Relaxed structures: I4/mmm WSi2(001) on Im-3 IrSb3(110)

12 cells of WSi2(001) on 2 of IrSb3(110), with [1-10] along [001]; the film is strained by +2.5% and −3.3% in the plane and +0.4% along its normal. The learned potential PET-MAD placed the film on the substrate, for up to three pairs of terminations. DFT then relaxed up to 6 Å on each side of the interface, with the rest of the substrate held and the rest of the film rigid, and the same atoms of each slab alone.

The strained slab of I4/mmm WSi2(001) alone (72 Si and 36 W atoms), relaxed in r2SCAN+rVV10:
108
Lattice="5.3639 7.5857 0 -10.7278 7.5857 0 0 0 24" pbc="T T F"
Si -1.068 2.44 6.853
Si 2.061 3.072 6.853
Si -4.644 4.969 6.853
Si -1.515 5.601 6.853
Si 1.614 6.233 6.853
Si 4.743 6.865 6.853
Si -8.22 7.497 6.853
Si -5.091 8.129 6.853
Si -1.962 8.762 6.853
Si 1.167 9.394 6.853
Si -5.538 11.29 6.853
Si -2.409 11.922 6.853
W 0.72 1.176 8.116
W -2.856 3.704 8.116
W 0.273 4.337 8.116
W 3.402 4.969 8.116
W -6.432 6.233 8.116
W -3.303 6.865 8.116
W -0.174 7.497 8.116
W 2.955 8.129 8.116
W -6.879 9.394 8.116
W -3.75 10.026 8.116
W -0.621 10.658 8.116
W -4.197 13.187 8.116
Si -1.068 2.44 9.386
Si 2.061 3.072 9.386
Si -4.644 4.969 9.386
Si -1.515 5.601 9.386
Si 1.614 6.233 9.386
Si 4.743 6.865 9.386
Si -8.22 7.497 9.386
Si -5.091 8.129 9.386
Si -1.962 8.762 9.386
Si 1.167 9.394 9.386
Si -5.538 11.29 9.386
Si -2.409 11.922 9.386
Si 0.72 1.176 10.68
Si -2.856 3.705 10.68
Si 0.273 4.337 10.68
Si 3.402 4.969 10.68
Si -6.432 6.233 10.68
Si -3.303 6.865 10.68
Si -0.174 7.498 10.68
Si 2.955 8.13 10.68
Si -6.879 9.394 10.68
Si -3.75 10.026 10.68
Si -0.621 10.658 10.68
Si -4.197 13.187 10.68
W -1.068 2.441 11.999
W 2.061 3.073 11.999
W -4.644 4.969 11.999
W -1.515 5.601 11.999
W 1.614 6.234 11.999
W 4.743 6.866 11.999
W -8.22 7.498 11.999
W -5.091 8.13 11.999
W -1.962 8.762 11.999
W 1.167 9.394 11.999
W -5.538 11.291 11.999
W -2.409 11.923 11.999
Si 0.72 1.175 13.298
Si -2.856 3.703 13.298
Si 0.273 4.335 13.298
Si 3.402 4.967 13.298
Si -6.432 6.232 13.298
Si -3.303 6.864 13.298
Si -0.174 7.496 13.298
Si 2.955 8.128 13.298
Si -6.879 9.392 13.298
Si -3.75 10.024 13.298
Si -0.621 10.657 13.298
Si -4.197 13.185 13.298
Si -1.066 2.437 14.605
Si 2.063 3.069 14.605
Si -4.642 4.966 14.605
Si -1.513 5.598 14.605
Si 1.616 6.23 14.605
Si 4.745 6.862 14.605
Si -8.218 7.494 14.605
Si -5.089 8.127 14.605
Si -1.96 8.759 14.605
Si 1.169 9.391 14.605
Si -5.536 11.287 14.605
Si -2.407 11.919 14.605
W 0.722 1.175 15.855
W -2.854 3.703 15.855
W 0.275 4.335 15.855
W 3.404 4.968 15.855
W -6.43 6.232 15.855
W -3.301 6.864 15.855
W -0.172 7.496 15.855
W 2.957 8.128 15.855
W -6.877 9.393 15.855
W -3.748 10.025 15.855
W -0.619 10.657 15.855
W -4.195 13.185 15.855
Si -1.062 2.44 17.152
Si 2.067 3.072 17.152
Si -4.638 4.969 17.152
Si -1.509 5.601 17.152
Si 1.62 6.233 17.152
Si 4.749 6.865 17.152
Si -8.214 7.497 17.152
Si -5.085 8.129 17.152
Si -1.956 8.761 17.152
Si 1.173 9.394 17.152
Si -5.532 11.29 17.152
Si -2.403 11.922 17.152
